Relaxed point defects in CdIn4Sb4Se (R3m)

Each is one defect in a periodic cell, named by the atoms that it adds and removes. Nearby atoms may have rearranged, and its site needn't be the most stable one. Unless it was free, the lattice is the bulk crystal's, which may come from another functional.

One interstitial H atom (Cd7HIn28Sb28Se7, charge +1), loosely relaxed in HSE06:
71
Lattice="-9.1406 -7.916 0 2.2851 -11.874 0 0 -2.6387 18.5299" pbc="T T T"
Cd -6.874 -11.871 0.028
Cd -9.137 -7.914 0.001
Cd -4.568 -7.905 -0.002
Cd -0.003 -7.88 0.033
Cd -2.292 -3.94 0.002
Cd -4.591 -15.803 0.102
Se -6.86 -17.138 0.857
Se -4.568 -13.172 0.856
Se 0.008 -13.184 0.856
Se -6.852 -9.227 0.853
Se -2.279 -9.224 0.852
Se -4.565 -5.271 0.862
Se -0.001 -5.263 0.869
In -6.873 -17.125 3.495
In -4.585 -13.163 3.495
In -0.014 -13.168 3.489
In -6.872 -9.205 3.485
In -2.301 -9.21 3.484
In -4.586 -5.248 3.494
In -0.013 -5.248 3.505
Sb -6.858 -14.497 4.409
Sb -2.292 -14.493 4.409
Sb -4.579 -10.533 4.404
Sb -0.009 -10.539 4.405
Sb -6.863 -6.578 4.409
Sb -2.294 -6.581 4.399
Sb -0.005 -2.617 4.409
In -4.577 -18.447 7.239
In -6.852 -14.488 7.236
In -2.292 -14.49 7.238
In -4.576 -10.525 7.232
In -0.007 -10.534 7.233
In -2.297 -6.564 7.222
In -0.003 -2.61 7.236
Sb -0.003 -7.895 8.147
Sb -6.854 -19.772 8.18
Sb -4.564 -15.821 8.187
Sb -6.85 -11.858 8.168
Sb -2.285 -11.858 8.168
Sb -4.565 -7.898 8.174
Sb -2.279 -3.941 8.172
In -6.872 -19.79 11.003
In -4.547 -15.784 11.013
In -6.866 -11.851 10.988
In -2.286 -11.84 10.987
In -4.554 -7.895 10.995
In -0.025 -7.868 10.959
In -2.282 -3.944 10.993
Sb -6.861 -17.126 11.871
Sb -2.269 -17.144 11.946
Sb -4.563 -13.159 11.938
Sb -0.009 -13.188 11.933
Sb -6.841 -9.218 11.92
Sb -2.267 -9.22 11.947
Sb 0.01 -5.259 11.954
In -7.323 -16.866 14.609
In -4.514 -13.185 14.748
In 0.001 -13.19 14.743
In -6.847 -9.327 14.723
In -2.116 -17.1 14.754
In -2.32 -9.218 14.767
In 0.026 -5.214 14.779
H -5.52 -17.716 15.165
Sb -2.25 -14.506 15.748
Sb -4.556 -10.574 15.745
Sb -0.001 -2.602 15.749
Sb -6.817 -14.418 15.77
Sb -0.066 -10.59 15.774
Sb -2.191 -6.61 15.754
Sb -4.2 -18.647 15.861
Cd -2.27 -14.497 18.528

One interstitial H atom (Cd7HIn28Sb28Se7, charge -1), loosely relaxed in HSE06:
71
Lattice="-9.1406 -7.916 0 2.2851 -11.874 0 0 -2.6387 18.5299" pbc="T T T"
Cd -6.786 -11.87 0.002
Cd -4.588 -7.946 0.003
Cd -2.224 -3.897 0
Cd 0.03 -7.938 0.354
Se -6.578 -17.311 0.707
Se -4.549 -13.272 0.879
Se 0.022 -13.17 0.875
Se -6.811 -9.283 0.912
Se -2.41 -9.349 0.861
Se -4.441 -5.313 0.892
Se 0.049 -5.123 0.86
H 0.272 -8.094 2.252
In -7.271 -16.918 3.191
In -4.563 -13.163 3.509
In -0.01 -13.216 3.506
In -2.308 -9.244 3.475
In -4.64 -5.329 3.532
In 0.007 -5.243 3.474
In -6.887 -9.128 3.552
Sb -4.782 -18.335 4.329
Sb -6.849 -14.467 4.443
Sb -2.29 -14.54 4.43
Sb -0.05 -10.598 4.44
Sb -4.604 -10.526 4.431
Sb -2.278 -6.601 4.397
Sb 0.005 -2.629 4.443
In -4.57 -18.462 7.144
In -2.276 -6.593 7.226
In -6.842 -14.52 7.268
In -2.292 -14.514 7.26
In -4.566 -10.551 7.25
In 0.016 -10.566 7.262
In -0.002 -2.625 7.261
Sb -6.819 -19.786 8.215
Sb -4.56 -15.865 8.22
Sb -6.844 -11.882 8.207
Sb -2.274 -11.884 8.212
Sb -4.566 -7.912 8.175
Sb 0.01 -7.932 8.206
Sb -2.271 -3.962 8.21
In -6.845 -19.783 11.042
In -6.844 -11.875 11.032
In -2.272 -11.88 11.041
In -4.549 -7.926 11.016
In 0.001 -7.934 11.035
In -2.271 -3.929 11.044
In -4.587 -15.855 11.055
Sb -6.861 -17.173 12.045
Sb -2.259 -17.165 11.95
Sb -4.552 -13.213 11.975
Sb 0.024 -13.181 12.033
Sb -2.265 -9.26 12.021
Sb -6.831 -9.244 11.973
Sb 0.016 -5.296 11.963
In -2.261 -17.154 14.768
In -4.55 -13.201 14.806
In -6.839 -9.234 14.805
In 0.012 -5.298 14.789
In -6.886 -17.182 14.901
In 0.02 -13.146 14.891
In -2.236 -9.266 14.876
Sb -4.522 -18.476 15.738
Sb -2.258 -14.539 15.746
Sb -2.268 -6.607 15.748
Sb 0.031 -2.676 15.73
Sb -6.826 -14.523 15.754
Sb -4.555 -10.573 15.753
Sb 0.015 -10.568 15.999
Cd -4.386 -18.55 18.512
Cd -2.32 -14.573 18.526
Cd -9.044 -10.665 18.503
